Relaxed structures: Fd-3m ZnCr2O4(100) on R-3 Ba2BiSbO6(01-12)

1 cell of ZnCr2O4(100) on 1 of Ba2BiSbO6(01-12), with [01-1] along [01-1-1]; the film is strained by +3.8% and +2.2% in the plane and −3.8% along its normal. The learned potential PET-MAD placed the film on the substrate, for up to three pairs of terminations. DFT then relaxed up to 6 Å on each side of the interface, with the rest of the substrate held and the rest of the film rigid, and the same atoms of each slab alone.

The interface (10 Ba, 5 Bi, 18 Cr, 66 O, 5 Sb and 9 Zn atoms), relaxed in r2SCAN+rVV10:
113
Lattice="6.0145 0 0 0 6.0659 0 0 0 53.76" pbc="T T F"
O 2.839 2.668 6.91
Ba 2.831 0.134 7.085
Sb 2.83 3.022 8.791
O 1.449 4.496 8.767
O 4.176 4.534 8.77
Bi 5.836 6.042 8.811
O 1.477 1.519 9.118
O 4.206 1.537 9.118
Ba 5.83 3.008 10.801
O 2.843 3.269 10.786
Ba 2.814 6.026 10.932
O 5.852 5.77 10.951
O 4.312 1.25 12.817
O 1.102 1.538 12.788
Sb 5.859 0 13.005
Bi 2.852 3.033 13.005
O 4.602 4.528 13.222
O 1.392 4.816 13.193
O 5.863 0.288 14.982
Ba 2.887 0 15.133
Ba 5.876 3.033 15.147
O 2.9 2.745 15.298
O 1.357 4.283 17.087
O 4.161 4.571 17.058
Bi 5.911 0 17.276
Sb 2.904 3.033 17.276
O 1.647 1.495 17.493
O 4.451 1.783 17.464
O 2.907 3.321 19.253
Ba 2.92 0 19.418
Ba 5.946 3.033 19.404
O 5.959 5.778 19.569
O 1.205 1.538 21.329
O 4.415 1.25 21.358
Sb 5.963 0 21.546
Bi 2.955 3.033 21.546
O 1.496 4.816 21.734
O 4.706 4.528 21.763
Ba 2.987 0.029 23.63
O 0.003 0.243 23.615
O 2.827 2.868 23.742
Ba 6.011 3.078 23.744
O 4.336 4.519 25.45
O 4.368 1.624 25.631
Sb 2.991 3.058 25.696
O 1.647 4.511 25.655
Bi 5.987 0.063 25.822
O 1.685 1.566 25.861
Ba 3.037 0.001 27.574
O 3.207 3.18 27.745
O 5.493 1.397 28.379
O 5.623 4.512 28.352
Cr 4.805 2.998 28.563
Zn 5.806 5.984 29.633
O 4.195 2.974 30.354
Cr 2.787 1.475 30.487
O 1.511 2.974 30.549
O 1.497 5.922 30.527
O 4.071 5.951 30.547
Cr 2.766 4.358 30.624
Zn 5.877 2.966 31.54
O 2.804 4.633 32.508
Cr 1.307 5.999 32.54
Cr 4.288 5.998 32.532
O 2.799 1.222 32.618
O 5.81 1.262 32.567
O 5.792 4.655 32.574
Zn 2.792 2.918 33.554
O 1.126 5.966 34.505
O 4.463 6.025 34.505
Cr 5.803 1.447 34.551
O 1.126 2.935 34.594
O 4.462 2.992 34.595
Cr 5.801 4.481 34.55
Zn 2.794 5.996 35.562
O 5.77 1.622 36.505
O 5.834 4.305 36.506
O 2.764 1.622 36.606
Cr 1.29 2.963 36.556
Cr 4.297 2.963 36.555
O 2.826 4.305 36.607
Zn 5.802 5.996 37.549
O 4.133 2.933 38.517
O 1.456 2.992 38.517
Cr 2.794 1.448 38.562
Cr 2.795 4.48 38.562
O 1.455 6.025 38.607
O 4.133 5.968 38.606
Zn 5.801 2.963 39.574
O 2.827 1.272 40.518
O 2.763 4.655 40.517
O 5.833 1.272 40.619
O 5.771 4.655 40.618
Cr 1.29 5.996 40.567
Cr 4.297 5.996 40.568
Zn 2.788 2.965 41.523
O 1.124 5.995 42.537
O 4.466 5.996 42.534
Cr 5.79 1.453 42.574
O 1.12 2.951 42.58
O 4.462 2.979 42.568
Cr 5.813 4.487 42.587
Zn 2.801 5.916 43.586
O 5.769 1.706 44.524
Cr 1.321 2.935 44.512
Cr 4.245 3.011 44.489
O 2.752 4.204 44.634
O 5.813 4.278 44.572
O 2.832 1.616 44.734
Zn 5.798 6.037 45.738
Cr 2.756 0.432 46.43
O 1.117 0.68 46.834
O 4.271 5.805 46.754

The strained slab of Fd-3m ZnCr2O4(100) alone (18 Cr, 36 O and 9 Zn atoms), relaxed in r2SCAN+rVV10:
63
Lattice="6.0145 0 0 0 6.0659 0 0 0 32" pbc="T T F"
O 5.456 1.467 6.815
O 5.992 4.418 6.931
Cr 4.987 3.071 7.16
Zn 5.864 6.048 7.877
O 4.189 2.958 8.893
Cr 2.82 1.464 9.039
O 1.611 2.935 9.029
Cr 2.834 4.437 9.008
O 1.534 6.012 9.004
O 4.141 5.982 9.008
Zn 5.936 2.959 9.956
O 2.87 1.267 10.937
O 2.842 4.662 10.946
O 5.861 1.266 11.015
O 5.847 4.652 11.014
Cr 1.332 5.991 10.964
Cr 4.36 5.989 10.955
Zn 2.842 2.97 11.974
O 1.175 5.968 12.94
O 4.512 6.027 12.941
Cr 5.852 1.449 12.986
O 1.175 2.937 13.03
O 4.511 2.994 13.03
Cr 5.851 4.482 12.985
Zn 2.843 5.997 13.998
O 5.819 1.624 14.941
O 5.883 4.307 14.941
O 2.813 1.623 15.041
Cr 1.339 2.965 14.991
Cr 4.347 2.965 14.991
O 2.875 4.306 15.042
Zn 5.851 5.998 15.984
Cr 2.843 1.449 16.997
O 4.183 2.935 16.952
O 1.505 2.994 16.953
Cr 2.845 4.482 16.998
O 1.504 6.027 17.042
O 4.183 5.97 17.041
Zn 5.851 2.964 18.01
O 2.876 1.274 18.953
O 2.812 4.657 18.953
Cr 1.339 5.998 19.002
Cr 4.347 5.998 19.003
O 5.883 1.273 19.054
O 5.82 4.656 19.053
Zn 2.837 2.966 19.958
Cr 5.839 1.454 21.009
O 1.169 2.953 21.015
O 4.511 2.981 21.003
Cr 5.863 4.489 21.022
O 1.174 5.997 20.972
O 4.515 5.998 20.969
Zn 2.85 5.918 22.021
Cr 1.371 2.937 22.948
Cr 4.294 3.013 22.924
O 5.818 1.707 22.959
O 5.862 4.279 23.007
O 2.801 4.205 23.07
O 2.881 1.618 23.169
Zn 5.847 6.038 24.173
Cr 2.805 0.433 24.865
O 4.32 5.807 25.189
O 1.166 0.681 25.269

The interface (10 Ba, 5 Bi, 18 Cr, 66 O, 5 Sb and 9 Zn atoms), relaxed in r2SCAN+rVV10:
113
Lattice="6.0145 0 0 0 6.0659 0 0 0 53.76" pbc="T T F"
O 2.839 2.668 6.869
Ba 2.831 0.134 7.044
O 1.449 4.496 8.726
O 4.176 4.534 8.729
Sb 2.83 3.022 8.75
Bi 5.836 6.042 8.77
O 1.477 1.519 9.077
O 4.206 1.537 9.077
O 2.843 3.269 10.745
Ba 5.83 3.008 10.76
O 5.852 5.77 10.911
Ba 2.814 6.026 10.891
O 1.102 1.538 12.747
O 4.312 1.25 12.776
Sb 5.859 0 12.964
Bi 2.852 3.033 12.964
O 4.602 4.528 13.181
O 1.392 4.816 13.152
O 5.863 0.288 14.941
Ba 2.887 0 15.092
Ba 5.876 3.033 15.106
O 2.9 2.745 15.257
O 1.357 4.283 17.046
O 4.161 4.571 17.017
Bi 5.911 0 17.235
Sb 2.904 3.033 17.235
O 4.451 1.783 17.423
O 1.647 1.495 17.452
O 2.907 3.321 19.212
Ba 2.92 0 19.376
Ba 5.946 3.033 19.363
O 5.959 5.778 19.528
O 4.415 1.25 21.317
O 1.205 1.538 21.288
Sb 5.963 0 21.505
Bi 2.955 3.033 21.505
O 4.706 4.528 21.722
O 1.496 4.816 21.693
Ba 3.001 0.028 23.591
O 5.92 0.244 23.576
O 3.093 2.864 23.699
Ba 5.971 3.067 23.702
O 1.584 4.49 25.406
O 1.633 1.573 25.605
O 4.277 4.543 25.598
Sb 2.963 3.061 25.654
Bi 5.99 0.054 25.781
O 4.316 1.616 25.822
Ba 2.937 0.028 27.538
O 2.751 3.191 27.703
O 0.47 1.414 28.347
O 0.336 4.523 28.312
Cr 1.158 3.012 28.526
Zn 0.163 5.995 29.598
O 1.773 2.993 30.317
Cr 3.179 1.491 30.448
O 4.457 2.989 30.507
O 4.469 5.937 30.485
O 1.899 5.966 30.504
Cr 3.205 4.374 30.588
Zn 0.089 2.982 31.504
O 0.156 1.275 32.523
O 3.162 4.647 32.466
O 0.174 4.673 32.531
Cr 1.678 6.013 32.492
Cr 4.659 6.015 32.501
O 3.168 1.238 32.575
Zn 3.174 2.93 33.522
Cr 0.164 1.462 34.509
Cr 0.165 4.496 34.508
O 1.503 6.04 34.464
O 4.84 5.982 34.463
O 1.504 3.007 34.553
O 4.84 2.95 34.553
Zn 3.172 6.011 35.521
O 0.196 1.637 36.464
Cr 1.669 2.978 36.514
Cr 4.676 2.978 36.514
O 0.132 4.32 36.464
O 3.203 1.637 36.565
O 3.14 4.32 36.565
Zn 0.164 6.011 37.507
Cr 3.172 1.463 38.52
O 1.833 2.949 38.475
O 4.51 3.007 38.476
Cr 3.171 4.495 38.521
O 1.833 5.983 38.565
O 4.511 6.04 38.565
Zn 0.165 2.978 39.533
O 3.14 1.287 40.476
O 3.203 4.67 40.476
Cr 1.669 6.011 40.526
Cr 4.676 6.011 40.526
O 0.133 1.287 40.577
O 0.195 4.67 40.577
Zn 3.098 2.98 41.517
Cr 0.175 1.478 42.529
O 4.842 3.012 42.463
Cr 0.195 4.495 42.534
O 1.493 6.011 42.49
O 4.854 5.988 42.483
O 1.471 2.987 42.655
Zn 3.162 5.884 43.527
Cr 4.544 3.009 44.331
O 3.229 1.57 44.503
O 0.025 1.677 44.463
O 3.134 4.229 44.588
O 0.066 4.343 44.573
Cr 1.621 2.994 44.748
Zn 5.608 6.051 45.426
Cr 3.121 1.299 46.423
O 1.752 2.383 46.541
O 4.485 0.334 46.871

The strained slab of Fd-3m ZnCr2O4(100) alone (18 Cr, 36 O and 9 Zn atoms), relaxed in r2SCAN+rVV10:
63
Lattice="6.0145 0 0 0 6.0659 0 0 0 32" pbc="T T F"
O 0.628 4.323 6.793
O 2.721 1.77 7.024
Cr 1.272 2.746 7.192
Zn 0.106 5.507 8.115
Cr 3.113 1.486 8.88
O 1.722 2.968 9.034
O 4.369 2.998 8.999
O 4.446 5.945 8.96
O 1.786 5.981 9.031
Cr 3.104 4.424 9.061
Zn 5.991 2.957 10.037
O 3.128 1.263 10.925
O 3.12 4.664 10.948
O 0.094 1.269 11.031
O 0.114 4.679 11.023
Cr 1.621 6.028 10.975
Cr 4.619 6.01 10.975
Zn 3.117 2.931 11.97
Cr 0.11 1.464 12.996
O 1.451 3.009 13.04
O 4.787 2.951 13.04
Cr 0.111 4.497 12.995
O 1.45 6.042 12.951
O 4.787 5.983 12.95
Zn 3.119 6.012 14.008
O 0.143 1.639 14.951
Cr 1.615 2.98 15.001
Cr 4.623 2.98 15.001
O 0.079 4.322 14.951
O 3.149 1.638 15.052
O 3.087 4.321 15.052
Zn 0.111 6.013 15.994
Cr 3.119 1.464 17.007
O 1.779 2.95 16.962
O 4.457 3.009 16.962
Cr 3.117 4.497 17.008
O 1.779 5.984 17.051
O 4.458 6.042 17.052
Zn 0.112 2.979 18.02
O 3.086 1.289 18.963
O 3.15 4.672 18.963
Cr 1.615 6.013 19.013
Cr 4.623 6.013 19.012
O 0.08 1.288 19.064
O 0.142 4.671 19.063
Zn 3.045 2.982 20.003
O 4.789 3.014 20.95
Cr 0.122 1.48 21.016
Cr 0.141 4.497 21.021
O 1.439 6.012 20.977
O 4.801 5.989 20.97
O 1.418 2.988 21.142
Zn 3.109 5.886 22.014
Cr 4.491 3.01 22.817
O 5.986 1.679 22.95
O 3.176 1.571 22.989
O 3.081 4.231 23.075
O 0.013 4.344 23.06
Cr 1.568 2.996 23.235
Zn 5.555 6.053 23.913
Cr 3.068 1.301 24.91
O 1.699 2.384 25.028
O 4.431 0.336 25.358

The interface (10 Ba, 5 Bi, 18 Cr, 66 O, 5 Sb and 9 Zn atoms), relaxed in r2SCAN+rVV10:
113
Lattice="6.0145 0 0 0 6.0659 0 0 0 53.76" pbc="T T F"
O 3.022 2.835 6.975
Ba 5.654 2.922 7.156
O 1.27 4.339 8.789
Sb 2.796 3.008 8.868
O 4.297 4.401 8.929
Bi 5.813 6.025 8.882
O 1.352 1.627 9.125
O 4.296 1.657 9.232
O 2.744 3.295 10.855
Ba 2.797 6.058 10.895
Ba 5.823 3.034 10.994
O 5.887 5.795 11.024
O 4.312 1.25 12.888
O 1.102 1.538 12.859
Sb 5.859 0 13.076
Bi 2.852 3.033 13.076
O 4.602 4.528 13.293
O 1.392 4.816 13.264
O 5.863 0.288 15.053
Ba 2.887 0 15.205
Ba 5.876 3.033 15.218
O 2.9 2.745 15.37
O 4.161 4.571 17.13
O 1.357 4.283 17.159
Bi 5.911 0 17.347
Sb 2.904 3.033 17.347
O 4.451 1.783 17.535
O 1.647 1.495 17.564
O 2.907 3.321 19.324
Ba 2.92 0 19.489
Ba 5.946 3.033 19.476
O 5.959 5.778 19.641
O 4.415 1.25 21.43
O 1.205 1.538 21.401
Sb 5.963 0 21.618
Bi 2.955 3.033 21.618
O 4.706 4.528 21.835
O 1.496 4.816 21.806
Ba 5.994 3.071 23.645
O 0.009 0.241 23.678
O 2.833 2.626 23.822
Ba 2.971 5.993 23.783
O 4.286 4.41 25.471
O 1.423 4.092 25.641
O 4.714 1.859 25.684
Sb 2.99 2.95 25.774
Bi 5.947 0.187 25.901
O 1.98 1.168 26.037
Ba 5.814 3.525 27.569
O 3.032 2.676 27.788
Cr 2.31 0.84 28.128
O 3.307 5.437 28.115
O 0.448 1.322 28.288
Zn 3.257 3.957 29.311
O 1.789 0.454 30.193
Cr 0.359 1.831 30.194
O 1.628 3.496 30.244
O 5.052 3.545 30.215
O 5.134 0.408 30.436
Cr 0.399 5.117 30.394
Zn 3.419 0.433 31.267
O 0.371 2.133 32.183
Cr 1.861 3.439 32.221
Cr 4.87 3.452 32.216
O 0.374 4.784 32.248
O 3.379 2.133 32.274
O 3.356 4.776 32.272
Zn 0.351 0.468 33.236
Cr 3.365 1.934 34.239
O 2.026 3.421 34.194
O 4.703 3.48 34.193
Cr 3.364 4.966 34.239
O 2.025 0.389 34.283
O 4.703 0.446 34.283
Zn 0.357 3.451 35.251
Cr 1.86 0.418 36.244
Cr 4.867 0.418 36.245
O 3.333 1.759 36.194
O 3.397 5.141 36.194
O 0.326 1.759 36.295
O 0.389 5.142 36.295
Zn 3.365 3.45 37.237
O 1.696 0.447 38.205
O 5.033 0.388 38.206
Cr 0.357 1.933 38.251
O 5.032 3.422 38.295
O 1.696 3.479 38.295
Cr 0.358 4.967 38.251
Zn 3.364 0.418 39.263
O 0.389 2.108 40.206
O 0.326 4.792 40.206
O 3.396 2.109 40.307
Cr 1.86 3.451 40.256
Cr 4.867 3.451 40.256
O 3.334 4.792 40.307
Zn 0.431 0.416 41.247
O 4.701 0.384 42.193
O 2.036 3.451 42.22
O 4.689 3.474 42.213
Cr 3.354 1.917 42.259
Cr 3.334 4.966 42.264
O 2.058 0.409 42.385
Zn 0.367 3.578 43.257
Cr 4.999 0.387 44.061
O 3.504 1.719 44.193
O 0.299 1.826 44.233
O 3.463 5.119 44.303
O 0.395 5.232 44.318
Cr 1.908 0.402 44.478
Zn 3.935 3.411 45.156
Cr 0.407 2.096 46.154
O 1.776 1.013 46.271
O 5.059 3.062 46.601
